Relaxed structures from a DFT study of the reaction Ir(EtCp)(cod)* → Ir(cyclo[C(CHCH3)CHCHCHCH])(cod)* + H* on Ir(111) precovered with 5.6 NH per nm²

They can include metastable forms and reference structures, such as a clean host or a free molecule. Learned potentials proposed many of the starting structures, and made any amorphous part.

A slab (H9Ir150N9), relaxed in rev-vdW-DF2 with the first 100 atoms held:
168
Lattice="13.643 0 0 -6.8215 11.8152 0 0 0 32.5" pbc="T T F"
Ir 1.364 0.788 6
Ir 4.093 0.788 6
Ir 6.821 0.788 6
Ir 9.55 0.788 6
Ir 12.279 0.788 6
Ir 0 3.151 6
Ir 2.729 3.151 6
Ir 5.457 3.151 6
Ir 8.186 3.151 6
Ir 10.914 3.151 6
Ir -1.364 5.514 6
Ir 1.364 5.514 6
Ir 4.093 5.514 6
Ir 6.822 5.514 6
Ir 9.55 5.514 6
Ir -2.729 7.877 6
Ir 0 7.877 6
Ir 2.729 7.877 6
Ir 5.457 7.877 6
Ir 8.186 7.877 6
Ir -4.093 10.24 6
Ir -1.364 10.24 6
Ir 1.364 10.24 6
Ir 4.093 10.24 6
Ir 6.822 10.24 6
Ir 0 0 8.228
Ir 2.729 0 8.228
Ir 5.457 0 8.228
Ir 8.186 0 8.228
Ir 10.914 0 8.228
Ir -1.364 2.363 8.228
Ir 1.364 2.363 8.228
Ir 4.093 2.363 8.228
Ir 6.822 2.363 8.228
Ir 9.55 2.363 8.228
Ir -2.729 4.726 8.228
Ir 0 4.726 8.228
Ir 2.729 4.726 8.228
Ir 5.457 4.726 8.228
Ir 8.186 4.726 8.228
Ir -4.093 7.089 8.228
Ir -1.364 7.089 8.228
Ir 1.364 7.089 8.228
Ir 4.093 7.089 8.228
Ir 6.821 7.089 8.228
Ir -5.457 9.452 8.228
Ir -2.729 9.452 8.228
Ir 0 9.452 8.228
Ir 2.729 9.452 8.228
Ir 5.457 9.452 8.228
Ir 0 1.575 10.456
Ir 2.729 1.575 10.456
Ir 5.457 1.575 10.456
Ir 8.186 1.575 10.456
Ir 10.914 1.575 10.456
Ir -1.364 3.938 10.456
Ir 1.364 3.938 10.456
Ir 4.093 3.938 10.456
Ir 6.822 3.938 10.456
Ir 9.55 3.938 10.456
Ir -2.729 6.301 10.456
Ir 0 6.301 10.456
Ir 2.729 6.301 10.456
Ir 5.457 6.301 10.456
Ir 8.186 6.301 10.456
Ir -4.093 8.665 10.456
Ir -1.364 8.665 10.456
Ir 1.364 8.665 10.456
Ir 4.093 8.665 10.456
Ir 6.821 8.665 10.456
Ir -5.457 11.027 10.456
Ir -2.729 11.027 10.456
Ir 0 11.027 10.456
Ir 2.729 11.027 10.456
Ir 5.457 11.027 10.456
Ir 1.364 0.788 12.684
Ir 4.093 0.788 12.684
Ir 6.821 0.788 12.684
Ir 9.55 0.788 12.684
Ir 12.279 0.788 12.684
Ir 0 3.151 12.684
Ir 2.729 3.151 12.684
Ir 5.457 3.151 12.684
Ir 8.186 3.151 12.684
Ir 10.914 3.151 12.684
Ir -1.364 5.514 12.684
Ir 1.364 5.514 12.684
Ir 4.093 5.514 12.684
Ir 6.822 5.514 12.684
Ir 9.55 5.514 12.684
Ir -2.729 7.877 12.684
Ir 0 7.877 12.684
Ir 2.729 7.877 12.684
Ir 5.457 7.877 12.684
Ir 8.186 7.877 12.684
Ir -4.093 10.24 12.684
Ir -1.364 10.24 12.684
Ir 1.364 10.24 12.684
Ir 4.093 10.24 12.684
Ir 6.822 10.24 12.684
Ir 5.456 0 14.847
Ir 0.001 -0.001 14.879
Ir 1.363 2.37 14.89
Ir 4.108 2.358 14.911
Ir 6.823 2.362 14.927
Ir 9.547 2.373 14.887
Ir 12.262 2.368 14.91
Ir -0.01 4.734 14.928
Ir 2.732 4.722 14.886
Ir 5.456 4.729 14.863
Ir 8.181 4.738 14.924
Ir 10.912 4.727 14.854
Ir -4.085 7.09 14.902
Ir -1.362 7.08 14.909
Ir 1.364 7.097 14.891
Ir 4.089 7.084 14.926
Ir 6.811 7.096 14.917
Ir 5.454 9.436 14.923
Ir -5.451 9.454 14.889
Ir -2.721 9.458 14.925
Ir 0.006 9.451 14.923
Ir 2.726 9.455 14.895
Ir -4.093 11.805 14.915
Ir 1.373 11.809 14.929
Ir 4.094 11.808 14.914
Ir -0.011 1.627 17.06
Ir 2.683 1.594 17.065
Ir 5.449 1.566 17.131
Ir 8.198 1.61 17.149
Ir 1.379 3.893 17.138
Ir 4.092 3.88 17.147
Ir -2.724 6.269 17.13
Ir 2.75 6.261 17.136
Ir 8.175 6.311 17.121
Ir -1.409 8.641 17.123
Ir 4.085 8.627 17.117
Ir -0.052 11.044 17.111
Ir 5.505 11.052 17.111
Ir 10.962 1.546 17.154
Ir -1.378 3.895 17.156
Ir 6.871 3.905 17.152
Ir 9.512 3.962 17.157
Ir 5.42 6.306 17.151
Ir -4.034 8.656 17.171
Ir 1.36 8.71 17.234
Ir -2.789 11.004 17.152
Ir 2.728 11.021 17.224
Ir -5.428 11.091 17.174
Ir -0.012 6.278 17.274
Ir 6.782 8.644 17.3
N 9.561 0.849 18.428
N 5.475 4.702 18.373
N 10.905 4.705 18.406
N 1.434 5.433 18.423
N 8.263 7.832 18.43
N -0.076 7.934 18.447
N 6.832 10.341 18.434
N -1.412 11.807 18.396
N 2.819 9.411 18.465
H 5.388 0.007 19.42
H 5.485 4.681 19.396
H 10.908 4.701 19.43
H 1.446 5.403 19.446
H 9.572 0.853 19.452
H 8.281 7.82 19.453
H -0.081 7.952 19.472
H 2.832 9.415 19.491
H 6.822 10.374 19.457
